Relaxed point defects in CdP2 (P43212)

Each is one defect in a periodic cell, named by the atoms that it adds and removes. Nearby atoms may have rearranged, and its site needn't be the most stable one. Unless it was free, the lattice is the bulk crystal's, which may come from another functional.

One interstitial Ag atom (AgCd32P64, charge +1), relaxed in r2SCAN:
97
Lattice="10.6356 0 0 0 10.6356 0 0 0 19.8375" pbc="T T T"
Cd 8.395 0.699 0.868
Cd 3.34 0.822 0.976
Ag 0.164 2.055 0.962
Cd 3.362 6.109 0.963
Cd 8.669 6.108 0.966
P 6.851 4.277 1.298
P 6.747 9.507 1.314
P 1.541 9.583 1.296
P 1.506 4.221 1.368
P 7.889 2.765 2.454
P 5.231 5.178 2.506
P 2.547 8.064 2.47
P 7.879 8.074 2.479
P 5.188 10.479 2.529
P 10.577 10.516 2.485
P 2.602 2.764 2.568
P 10.529 5.179 2.55
P 4.243 3.691 3.718
P 9.482 3.676 3.703
P 4.155 8.973 3.685
P 9.466 9.055 3.651
Cd 6.02 1.82 4.024
Cd 0.646 7.206 4.032
Cd 5.986 7.155 4.029
Cd 0.676 1.857 4.11
Cd 3.474 9.944 5.948
Cd 8.771 4.646 5.958
Cd 3.471 4.652 5.955
Cd 8.794 9.964 5.951
P 1.647 1.117 6.307
P 6.961 1.133 6.275
P 1.627 6.459 6.264
P 6.943 6.451 6.271
P 5.448 0.104 7.429
P 0.122 5.422 7.427
P 5.442 5.424 7.444
P 0.125 0.097 7.453
P 2.536 2.763 7.478
P 7.846 2.76 7.476
P 2.528 8.074 7.472
P 7.849 8.077 7.46
P 1.024 3.804 8.628
P 6.342 3.8 8.636
P 1.023 9.106 8.64
P 6.347 9.118 8.625
Cd 4.512 1.987 8.971
Cd 9.823 1.995 8.974
Cd 4.509 7.313 8.971
Cd 9.818 7.302 8.966
Cd 1.989 4.514 10.88
Cd 7.307 4.51 10.885
Cd 1.988 9.83 10.885
Cd 7.306 9.829 10.88
P 3.799 1.028 11.22
P 9.116 1.03 11.221
P 9.113 6.348 11.219
P 3.797 6.352 11.218
P 0.103 0.133 12.417
P 5.424 0.131 12.415
P 2.762 2.537 12.377
P 8.08 2.535 12.383
P 0.105 5.454 12.41
P 5.424 5.456 12.41
P 2.765 7.861 12.378
P 8.08 7.858 12.38
P 1.136 1.641 13.576
P 6.458 1.635 13.58
P 1.133 6.967 13.564
P 6.452 6.962 13.572
Cd 4.66 3.473 13.882
Cd 9.966 3.479 13.897
Cd 4.646 8.797 13.907
Cd 9.956 8.797 13.91
Cd 1.856 0.647 15.799
Cd 7.167 0.69 15.836
Cd 1.893 6.008 15.777
Cd 7.157 6.018 15.818
P 3.719 4.188 16.138
P 8.992 4.203 16.146
P 3.699 9.494 16.177
P 9.002 9.507 16.174
P 2.837 2.539 17.309
P 5.196 5.22 17.33
P 10.482 5.312 17.257
P 10.515 10.53 17.333
P 8.103 2.597 17.368
P 2.779 7.871 17.361
P 8.091 7.892 17.376
P 5.195 10.535 17.351
P 4.299 1.527 18.548
P 9.584 1.508 18.512
P 4.268 6.819 18.532
P 9.596 6.863 18.544
Cd 0.923 3.508 18.629
Cd 6.097 8.621 18.847
Cd 6.126 3.351 18.872
Cd 0.82 8.651 18.867

One interstitial Ag atom (AgCd32P64, charge -1), relaxed in r2SCAN:
97
Lattice="10.6356 0 0 0 10.6356 0 0 0 19.8375" pbc="T T T"
Ag 0.534 1.771 0.811
Cd 3.268 0.74 0.924
Cd 8.485 0.744 0.948
Cd 3.335 6.139 0.994
Cd 8.66 6.11 0.967
P 1.547 4.285 1.306
P 6.866 4.278 1.307
P 1.548 9.486 1.347
P 6.797 9.544 1.339
P 10.533 10.483 2.446
P 7.857 2.749 2.474
P 2.583 2.75 2.478
P 5.259 5.22 2.486
P 10.554 5.181 2.482
P 7.852 8.033 2.505
P 5.189 10.509 2.493
P 2.53 7.993 2.572
P 9.501 3.672 3.647
P 4.211 3.745 3.675
P 9.452 8.945 3.684
P 4.161 9.002 3.692
Cd 0.661 1.821 3.997
Cd 5.944 1.862 4.006
Cd 5.95 7.176 4.034
Cd 0.584 7.126 4.072
Cd 3.487 4.66 5.93
Cd 8.8 4.656 5.905
Cd 8.775 9.944 5.918
Cd 3.469 9.959 5.941
P 1.631 1.135 6.27
P 6.945 1.133 6.259
P 1.63 6.441 6.304
P 6.948 6.454 6.276
P 0.124 0.094 7.428
P 5.448 0.103 7.443
P 7.857 2.763 7.448
P 2.538 2.764 7.465
P 0.124 5.402 7.462
P 5.45 5.422 7.455
P 2.532 8.079 7.486
P 7.849 8.077 7.476
P 1.027 3.774 8.644
P 6.361 3.792 8.63
P 1.017 9.114 8.637
P 6.346 9.113 8.637
Cd 9.82 1.978 8.948
Cd 4.513 1.996 8.957
Cd 4.513 7.316 8.966
Cd 9.823 7.305 8.962
Cd 1.99 4.511 10.88
Cd 7.317 4.522 10.87
Cd 1.985 9.844 10.872
Cd 7.309 9.83 10.88
P 3.793 1.044 11.22
P 9.118 1.032 11.215
P 3.797 6.353 11.214
P 9.115 6.364 11.226
P 0.104 0.139 12.419
P 5.419 0.137 12.408
P 2.765 2.545 12.395
P 8.084 2.542 12.371
P 0.108 5.462 12.414
P 5.427 5.458 12.406
P 2.767 7.868 12.369
P 8.083 7.866 12.395
P 1.136 1.639 13.591
P 6.463 1.635 13.571
P 1.143 6.972 13.568
P 6.446 6.965 13.577
Cd 4.671 3.481 13.906
Cd 9.962 3.483 13.907
Cd 4.641 8.806 13.918
Cd 9.965 8.804 13.935
Cd 7.163 0.686 15.837
Cd 1.903 6.022 15.801
Cd 7.137 6.033 15.842
Cd 1.832 0.663 15.85
P 8.964 4.213 16.137
P 3.727 4.204 16.154
P 3.69 9.507 16.182
P 9.013 9.533 16.187
P 10.466 5.328 17.235
P 2.819 2.566 17.326
P 8.062 2.599 17.346
P 5.196 10.545 17.349
P 5.2 5.234 17.364
P 2.777 7.884 17.378
P 8.07 7.921 17.368
P 10.511 10.55 17.39
P 4.286 1.526 18.541
P 9.567 1.56 18.53
P 9.568 6.867 18.524
P 4.272 6.844 18.553
Cd 0.896 3.564 18.678
Cd 6.118 3.33 18.907
Cd 0.805 8.627 18.914
Cd 6.101 8.653 18.899
